Relaxed structures: R-3m GeSb2Te4(0001) on Fd-3m Si(110)

5 cells of GeSb2Te4(0001) on 4 of Si(110), with [10-10] along [1-10]; the film is strained by +4.1% and +2.0% in the plane and −3.6% along its normal. The learned potential PET-MAD placed the film on the substrate, for up to three pairs of terminations. DFT then relaxed up to 6 Å on each side of the interface, with the rest of the substrate held and the rest of the film rigid, and the same atoms of each slab alone.

The interface (10 Ge, 8 H, 20 Sb, 96 Si and 40 Te atoms), relaxed in r2SCAN+rVV10:
174
Lattice="-7.6806 0 0 -3.8403 -10.862 0 0 0 61.44" pbc="T T F"
H -7.673 -8.639 6.523
H -3.832 -8.639 6.523
H -9.589 -6.282 6.523
H -5.749 -6.282 6.523
H -7.673 -3.208 6.523
H -3.832 -3.208 6.523
H -5.749 -0.851 6.523
H -1.909 -0.851 6.523
Si -9.593 -10.842 7.738
Si -5.753 -10.842 7.738
Si -7.672 -9.507 7.74
Si -3.832 -9.507 7.74
Si -5.753 -5.411 7.738
Si -1.913 -5.411 7.738
Si -7.672 -4.076 7.74
Si -3.832 -4.076 7.74
Si -7.675 -8.139 9.639
Si -3.834 -8.139 9.639
Si -9.594 -6.785 9.637
Si -5.754 -6.785 9.637
Si -7.675 -2.708 9.639
Si -3.835 -2.708 9.639
Si -5.754 -1.354 9.637
Si -1.913 -1.354 9.637
Si -9.598 -10.858 11.553
Si -5.758 -10.858 11.553
Si -7.677 -9.503 11.551
Si -3.836 -9.503 11.551
Si -9.598 -5.427 11.553
Si -5.758 -5.427 11.553
Si -7.677 -4.072 11.551
Si -3.836 -4.072 11.551
Si -7.681 -8.146 13.466
Si -3.84 -8.146 13.466
Si -9.601 -6.789 13.466
Si -5.76 -6.789 13.466
Si -7.681 -2.716 13.466
Si -3.84 -2.716 13.466
Si -5.76 -1.358 13.466
Si -1.92 -1.358 13.466
Si -7.681 -9.504 15.386
Si -3.84 -9.504 15.386
Si -5.76 -5.431 15.386
Si -1.92 -5.431 15.386
Si -7.681 -4.073 15.386
Si -3.84 -4.073 15.386
Si -5.76 0 15.386
Si -1.92 0 15.386
Si -7.681 -8.146 17.306
Si -3.84 -8.146 17.306
Si -9.601 -6.789 17.306
Si -5.76 -6.789 17.306
Si -7.681 -2.716 17.306
Si -3.84 -2.716 17.306
Si -5.76 -1.358 17.306
Si -1.92 -1.358 17.306
Si -7.681 -9.504 19.227
Si -3.84 -9.504 19.227
Si -5.76 -5.431 19.227
Si -1.92 -5.431 19.227
Si -7.681 -4.073 19.227
Si -3.84 -4.073 19.227
Si -5.76 0 19.227
Si -1.92 0 19.227
Si -7.681 -8.146 21.147
Si -3.84 -8.146 21.147
Si -9.601 -6.789 21.147
Si -5.76 -6.789 21.147
Si -7.681 -2.716 21.147
Si -3.84 -2.716 21.147
Si -5.76 -1.358 21.147
Si -1.92 -1.358 21.147
Si -7.681 -9.504 23.067
Si -3.84 -9.504 23.067
Si -5.76 -5.431 23.067
Si -1.92 -5.431 23.067
Si -7.681 -4.073 23.067
Si -3.84 -4.073 23.067
Si -5.76 0 23.067
Si -1.92 0 23.067
Si -7.664 -8.088 24.904
Si -5.792 -1.412 24.924
Si -3.829 -8.138 25.04
Si -9.588 -6.757 24.997
Si -5.743 -6.761 25.013
Si -7.697 -2.754 25.034
Si -3.849 -2.737 25.006
Si -1.918 -1.368 25.011
Si -9.613 -10.847 26.743
Si -7.71 -9.534 26.696
Si -5.774 -10.826 26.912
Si -3.839 -4.152 26.901
Si -3.848 -9.473 27.02
Si -5.801 -5.473 27.003
Si -9.563 -5.446 26.952
Si -7.659 -4.047 27.036
Si -7.958 -8.229 28.561
Si -5.523 -1.294 28.634
Si -5.954 -6.994 28.831
Si -3.707 -2.782 28.777
Si -1.903 -1.306 28.843
Si -3.823 -7.988 28.913
Si -7.554 -2.462 28.884
Si -9.616 -6.601 28.984
Te -8.543 -10.194 30.247
Te -3.294 -4.375 30.863
Te -7.157 -6.299 31.117
Sb -2.199 -0.405 31.287
Te -3.753 -8.775 31.387
Te -7.267 -2.29 31.457
Sb -4.208 -2.186 32.598
Sb -4.858 -6.527 32.825
Sb -8.506 -4.349 33.062
Sb -8.693 -8.595 33.213
Te -6.101 -8.619 34.719
Te -9.821 -10.772 34.764
Te -6.095 -4.311 34.844
Te -2.219 -2.223 34.815
Te -9.865 -6.548 34.899
Ge -7.345 -10.84 36.443
Ge -3.505 -8.668 36.443
Ge -7.345 -6.495 36.443
Ge -3.505 -4.323 36.443
Ge -7.345 -2.151 36.443
Te -4.782 -10.85 38.095
Te -8.622 -8.677 38.095
Te -4.782 -6.505 38.095
Te -8.622 -4.333 38.095
Te -4.782 -2.16 38.095
Sb -9.917 -10.844 40.039
Sb -6.077 -8.672 40.039
Sb -9.917 -6.499 40.039
Sb -6.077 -4.327 40.039
Sb -2.236 -2.155 40.039
Te -7.358 -10.849 41.675
Te -3.518 -8.676 41.675
Te -7.358 -6.504 41.675
Te -3.518 -4.331 41.675
Te -7.358 -2.159 41.675
Te -4.761 -10.849 44.458
Te -8.601 -8.677 44.458
Te -4.761 -6.504 44.458
Te -8.601 -4.332 44.458
Te -4.761 -2.159 44.458
Sb -9.89 -10.842 46.097
Sb -6.05 -8.669 46.097
Sb -9.89 -6.497 46.097
Sb -6.05 -4.324 46.097
Sb -2.21 -2.152 46.097
Te -7.337 -10.849 48.04
Te -3.497 -8.677 48.04
Te -7.337 -6.505 48.04
Te -3.497 -4.332 48.04
Te -7.337 -2.16 48.04
Ge -4.785 -10.84 49.698
Ge -8.626 -8.668 49.698
Ge -4.785 -6.495 49.698
Ge -8.626 -4.323 49.698
Ge -4.785 -2.151 49.698
Te -9.922 -10.848 51.326
Te -6.082 -8.675 51.326
Te -9.922 -6.503 51.326
Te -6.082 -4.331 51.326
Te -2.241 -2.158 51.326
Sb -7.385 -10.842 53.29
Sb -3.545 -8.67 53.29
Sb -7.385 -6.497 53.29
Sb -3.545 -4.325 53.29
Sb -7.385 -2.153 53.29
Te -4.834 -10.849 54.928
Te -8.675 -8.677 54.928
Te -4.834 -6.505 54.928
Te -8.675 -4.332 54.928
Te -4.834 -2.16 54.928

The strained slab of R-3m GeSb2Te4(0001) alone (10 Ge, 20 Sb and 40 Te atoms), relaxed in r2SCAN+rVV10:
70
Lattice="-7.6806 0 0 -3.8403 -10.862 0 0 0 38.4" pbc="T T F"
Te -7.286 -10.842 7.347
Te -3.442 -8.668 7.346
Te -7.285 -6.495 7.346
Te -3.446 -4.326 7.344
Te -7.284 -2.152 7.345
Sb -4.741 -10.83 8.983
Sb -8.582 -8.657 8.983
Sb -4.743 -6.486 8.984
Sb -8.584 -4.312 8.984
Sb -4.743 -2.142 8.982
Te -9.881 -10.84 10.942
Te -6.038 -8.668 10.944
Te -9.88 -6.496 10.943
Te -6.041 -4.322 10.943
Te -2.2 -2.151 10.944
Ge -7.353 -10.833 12.57
Ge -3.513 -8.66 12.57
Ge -7.353 -6.488 12.57
Ge -3.513 -4.315 12.57
Ge -7.353 -2.143 12.57
Te -4.79 -10.842 14.223
Te -8.63 -8.67 14.223
Te -4.79 -6.497 14.223
Te -8.63 -4.325 14.223
Te -4.79 -2.153 14.223
Sb -9.925 -10.837 16.167
Sb -6.085 -8.664 16.167
Sb -9.925 -6.492 16.167
Sb -6.085 -4.319 16.167
Sb -2.245 -2.147 16.167
Te -7.366 -10.841 17.802
Te -3.526 -8.669 17.802
Te -7.366 -6.496 17.802
Te -3.526 -4.324 17.802
Te -7.366 -2.151 17.802
Te -4.769 -10.842 20.585
Te -8.609 -8.669 20.585
Te -4.769 -6.497 20.585
Te -8.609 -4.324 20.585
Te -4.769 -2.152 20.585
Sb -9.898 -10.834 22.224
Sb -6.058 -8.662 22.224
Sb -9.898 -6.489 22.224
Sb -6.058 -4.317 22.224
Sb -2.218 -2.144 22.224
Te -7.345 -10.842 24.167
Te -3.505 -8.67 24.167
Te -7.345 -6.497 24.167
Te -3.505 -4.325 24.167
Te -7.345 -2.152 24.167
Ge -4.793 -10.833 25.825
Ge -8.633 -8.66 25.825
Ge -4.793 -6.488 25.825
Ge -8.633 -4.315 25.825
Ge -4.793 -2.143 25.825
Te -9.93 -10.84 27.453
Te -6.09 -8.668 27.453
Te -9.93 -6.495 27.453
Te -6.09 -4.323 27.453
Te -2.249 -2.151 27.453
Sb -7.393 -10.835 29.418
Sb -3.553 -8.662 29.418
Sb -7.393 -6.49 29.418
Sb -3.553 -4.318 29.418
Sb -7.393 -2.145 29.418
Te -4.842 -10.842 31.056
Te -8.683 -8.669 31.056
Te -4.842 -6.497 31.056
Te -8.683 -4.325 31.056
Te -4.842 -2.152 31.056
